Relaxed structures: P4mm PbTiO3(100) on Fd-3m MgAl2O4(100)

2 cells of PbTiO3(100) on 1 of MgAl2O4(100), with [01-1] along [011]; the film is strained by +3.5% and −2.5% in the plane and −0.4% along its normal. The learned potential PET-MAD placed the film on the substrate, for up to three pairs of terminations. DFT then relaxed up to 6 Å on each side of the interface, with the rest of the substrate held and the rest of the film rigid, and the same atoms of each slab alone.

The interface (18 Al, 9 Mg, 66 O, 10 Pb and 10 Ti atoms), relaxed in r2SCAN+rVV10:
113
Lattice="5.7005 0 0 0 5.7005 0 0 0 51.2" pbc="T T F"
O 1.285 3.203 6.828
O 4.088 4.568 7.376
Al 5.66 3.941 7.462
Mg 2.751 3.095 7.999
O 5.614 1.124 9.072
Al 4.183 5.614 9.111
O 2.785 1.272 9.178
O 0.094 4.374 9.202
Al 1.347 0.054 9.436
O 2.715 4.439 9.448
Mg 0.008 2.702 10.242
O 4.086 0.012 11.121
O 1.56 0.078 11.24
Al 2.87 1.448 11.264
Al 2.835 4.282 11.285
O 1.573 2.844 11.388
O 4.125 2.849 11.365
Mg 5.639 5.698 12.287
O 2.85 1.578 13.179
O 2.85 4.122 13.179
Al 1.425 2.85 13.287
Al 4.275 2.85 13.287
O 0 1.578 13.395
O 0 4.122 13.395
Mg 2.85 0 14.295
O 1.272 2.85 15.194
O 4.429 2.85 15.194
Al 0 1.425 15.302
Al 0 4.275 15.302
O 1.272 0 15.411
O 4.429 0 15.411
Mg 2.85 2.85 16.31
O 0 1.272 17.209
O 0 4.429 17.209
Al 1.425 0 17.318
Al 4.275 0 17.318
O 2.85 1.272 17.426
O 2.85 4.429 17.426
Mg 0 2.85 18.326
O 1.578 0 19.225
O 4.122 0 19.225
Al 2.85 1.425 19.333
Al 2.85 4.275 19.333
O 1.578 2.85 19.442
O 4.122 2.85 19.442
Mg 5.693 5.648 20.335
O 2.857 1.565 21.246
Al 1.429 2.83 21.328
O 2.852 4.133 21.272
O 5.659 1.56 21.387
Al 4.266 2.869 21.356
O 0.019 4.085 21.477
Mg 2.896 0.022 22.466
Al 5.642 1.322 23.201
O 1.274 2.732 23.165
O 4.453 2.797 23.382
Al 0.078 4.216 23.446
O 4.555 5.588 23.436
O 1.269 0.087 23.62
Mg 2.731 2.853 24.444
O 1.11 3.988 25.256
O 2.889 1.19 25.407
Al 1.497 0.068 25.549
O 5.568 0.508 26.298
Ti 4.025 1.287 26.924
O 4.806 2.961 26.935
Ti 0.952 3.647 27.164
O 2.159 5.194 27.204
O 2.159 2.433 27.473
O 3.967 0.975 28.838
Pb 1.037 0.785 28.98
Pb 3.718 3.856 28.962
O 0.555 4.058 29.002
O 2.248 2.545 30.772
O 2.302 5.413 30.828
Ti 3.81 0.887 30.859
O 5.098 2.525 30.944
Ti 0.85 3.699 30.895
O 5.124 5.384 31.003
Pb 0.973 0.723 32.812
O 3.672 1.174 32.814
Pb 3.824 3.573 32.812
O 0.822 4.024 32.814
Ti 3.75 0.853 34.75
O 2.288 2.576 34.754
O 5.106 2.569 34.753
Ti 0.899 3.704 34.75
O 2.256 5.419 34.753
O 5.138 5.427 34.754
Pb 0.973 0.723 36.694
O 3.672 1.174 36.695
Pb 3.824 3.573 36.694
O 0.822 4.024 36.695
Ti 3.75 0.853 38.632
O 2.288 2.576 38.636
O 5.106 2.569 38.634
Ti 0.899 3.704 38.632
O 2.256 5.419 38.634
O 5.138 5.427 38.636
Pb 0.913 0.707 40.521
Pb 3.763 3.557 40.521
O 3.695 1.184 40.553
O 0.845 4.034 40.553
O 2.332 2.587 42.536
O 5.088 2.588 42.527
O 2.238 5.438 42.527
O 5.182 5.437 42.536
Ti 3.725 0.867 42.558
Ti 0.875 3.718 42.558
Pb 0.875 0.58 44.324
Pb 3.726 3.43 44.324
O 3.708 1.186 44.387
O 0.858 4.036 44.387

The strained slab of P4mm PbTiO3(100) alone (30 O, 10 Pb and 10 Ti atoms), relaxed in r2SCAN+rVV10:
50
Lattice="5.7005 0 0 0 5.7005 0 0 0 30.72" pbc="T T F"
O 2.286 2.555 6.677
O 5.167 2.554 6.679
O 2.318 5.405 6.68
O 5.137 5.405 6.676
Ti 3.733 0.861 6.801
Ti 0.881 3.712 6.801
Pb 0.893 0.802 8.443
Pb 3.741 3.652 8.443
O 3.723 1.129 8.597
O 0.872 3.98 8.597
O 2.288 2.534 10.535
O 5.139 5.384 10.535
Ti 3.746 0.83 10.576
O 5.145 2.538 10.555
Ti 0.895 3.68 10.576
O 2.294 5.389 10.555
Pb 0.983 0.713 12.475
O 3.682 1.164 12.476
Pb 3.833 3.563 12.475
O 0.832 4.014 12.476
Ti 3.76 0.843 14.413
O 2.298 2.566 14.417
O 5.116 2.559 14.416
Ti 0.909 3.693 14.413
O 2.266 5.409 14.416
O 5.148 5.416 14.417
Pb 0.983 0.713 16.356
O 3.682 1.164 16.358
Pb 3.833 3.563 16.356
O 0.832 4.014 16.358
Ti 3.76 0.843 18.294
O 2.298 2.566 18.298
O 5.116 2.559 18.297
Ti 0.909 3.693 18.294
O 2.266 5.409 18.297
O 5.148 5.416 18.298
Pb 0.923 0.696 20.184
O 3.705 1.174 20.216
Pb 3.773 3.546 20.184
O 0.855 4.024 20.216
Ti 3.735 0.857 22.221
O 2.342 2.577 22.199
O 5.098 2.578 22.19
Ti 0.885 3.707 22.221
O 2.248 5.428 22.19
O 5.192 5.427 22.199
Pb 0.885 0.57 23.986
O 3.718 1.176 24.05
Pb 3.736 3.42 23.986
O 0.868 4.026 24.05

The interface (18 Al, 9 Mg, 66 O, 10 Pb and 10 Ti atoms), relaxed in r2SCAN+rVV10:
113
Lattice="5.7005 0 0 0 5.7005 0 0 0 51.2" pbc="T T F"
O 1.285 3.203 6.65
O 4.088 4.568 7.199
Al 5.66 3.941 7.284
Mg 2.751 3.095 7.821
O 5.614 1.124 8.895
Al 4.183 5.614 8.933
O 2.785 1.272 9
O 0.094 4.374 9.025
Al 1.347 0.054 9.259
O 2.715 4.439 9.27
Mg 0.008 2.702 10.064
O 4.086 0.012 10.943
O 1.56 0.078 11.062
Al 2.87 1.448 11.087
Al 2.835 4.282 11.108
O 1.573 2.844 11.21
O 4.125 2.849 11.188
Mg 5.639 5.698 12.11
O 2.85 1.578 13.001
O 2.85 4.122 13.001
Al 1.425 2.85 13.109
Al 4.275 2.85 13.109
O 0 1.578 13.218
O 0 4.122 13.218
Mg 2.85 0 14.117
O 1.272 2.85 15.016
O 4.429 2.85 15.016
Al 0 1.425 15.125
Al 0 4.275 15.125
O 1.272 0 15.233
O 4.429 0 15.233
Mg 2.85 2.85 16.133
O 0 1.272 17.032
O 0 4.429 17.032
Al 1.425 0 17.14
Al 4.275 0 17.14
O 2.85 1.272 17.249
O 2.85 4.429 17.249
Mg 0 2.85 18.148
O 1.578 0 19.047
O 4.122 0 19.047
Al 2.85 1.425 19.156
Al 2.85 4.275 19.156
O 1.578 2.85 19.264
O 4.122 2.85 19.264
Mg 5.695 5.64 20.152
O 2.859 1.56 21.066
Al 1.427 2.832 21.147
O 2.853 4.137 21.097
O 5.639 1.556 21.194
Al 4.258 2.87 21.182
O 0.003 4.09 21.314
Mg 2.922 0.02 22.307
Al 5.656 1.328 22.996
O 1.28 2.71 22.96
O 4.454 2.785 23.224
Al 0.107 4.198 23.296
O 1.262 0.094 23.401
O 4.562 5.603 23.366
Mg 2.708 2.799 24.304
O 1.122 3.996 25.02
Al 1.48 5.684 25.339
O 2.617 1.261 25.39
O 0.984 5.694 27.069
Pb 3.955 0.593 27.191
O 4.231 2.861 27.23
Pb 0.94 3.161 27.295
O 2.605 1.431 28.99
Ti 1.135 0.268 29.08
Ti 3.987 3.208 29.068
O 2.548 4.333 29.053
O 5.467 1.465 29.17
O 5.452 4.344 29.177
O 1.199 0.016 31.02
Pb 4.028 0.453 31.028
O 3.944 2.84 31.029
Pb 1.202 3.286 31.057
Ti 1.192 0.324 32.95
O 2.581 1.451 32.954
O 5.399 1.458 32.953
Ti 4.043 3.174 32.95
O 2.549 4.309 32.953
O 5.431 4.301 32.954
O 1.115 0.003 34.895
Pb 4.117 0.454 34.894
O 3.965 2.853 34.895
Pb 1.266 3.304 34.894
Ti 1.192 0.324 36.831
O 2.581 1.451 36.835
O 5.399 1.458 36.834
Ti 4.043 3.174 36.831
O 2.549 4.309 36.834
O 5.431 4.301 36.835
O 1.115 0.003 38.776
Pb 4.117 0.454 38.775
O 3.965 2.853 38.776
Pb 1.266 3.304 38.775
Ti 1.179 0.334 40.675
O 2.574 1.477 40.708
O 5.425 1.474 40.688
Ti 4.03 3.184 40.675
O 2.575 4.324 40.688
O 5.425 4.327 40.708
O 1.155 0.035 42.649
O 4.005 2.885 42.649
Pb 4.015 0.38 42.802
Pb 1.165 3.23 42.802
Ti 1.161 0.31 44.447
Ti 4.011 3.16 44.447
O 2.564 1.469 44.578
O 5.449 1.47 44.577
O 2.599 4.321 44.577
O 5.414 4.319 44.578

The strained slab of P4mm PbTiO3(100) alone (30 O, 10 Pb and 10 Ti atoms), relaxed in r2SCAN+rVV10:
50
Lattice="5.7005 0 0 0 5.7005 0 0 0 30.72" pbc="T T F"
O 0.923 0.008 6.675
Pb 4.192 0.58 6.705
O 4.28 2.854 6.674
Pb 1.018 3.43 6.706
O 2.559 1.559 8.44
Ti 1.211 0.318 8.504
Ti 4.007 3.167 8.505
O 2.629 4.402 8.455
O 5.334 1.351 8.61
O 5.561 4.2 8.606
O 1.179 0.004 10.497
Pb 4.1 0.46 10.534
O 3.979 2.852 10.497
Pb 1.22 3.314 10.53
Ti 1.213 0.331 12.418
O 2.601 1.458 12.422
O 5.42 1.465 12.421
Ti 4.063 3.181 12.418
O 2.569 4.316 12.421
O 5.452 4.308 12.422
O 1.135 0.01 14.363
Pb 4.137 0.461 14.362
O 3.985 2.86 14.363
Pb 1.287 3.311 14.362
Ti 1.213 0.331 16.3
O 2.601 1.458 16.304
O 5.42 1.465 16.302
Ti 4.063 3.181 16.3
O 2.569 4.316 16.302
O 5.452 4.308 16.304
O 1.135 0.01 18.244
Pb 4.137 0.461 18.243
O 3.985 2.86 18.244
Pb 1.287 3.311 18.243
Ti 1.2 0.341 20.144
Ti 4.05 3.191 20.144
O 2.595 1.484 20.176
O 5.446 1.481 20.156
O 2.595 4.331 20.156
O 5.445 4.334 20.176
O 1.175 0.042 22.117
O 4.025 2.892 22.117
Pb 4.036 0.387 22.27
Pb 1.185 3.237 22.27
Ti 1.181 0.317 23.916
Ti 4.031 3.167 23.916
O 2.584 1.476 24.046
O 5.47 1.477 24.045
O 2.619 4.328 24.045
O 5.434 4.326 24.046
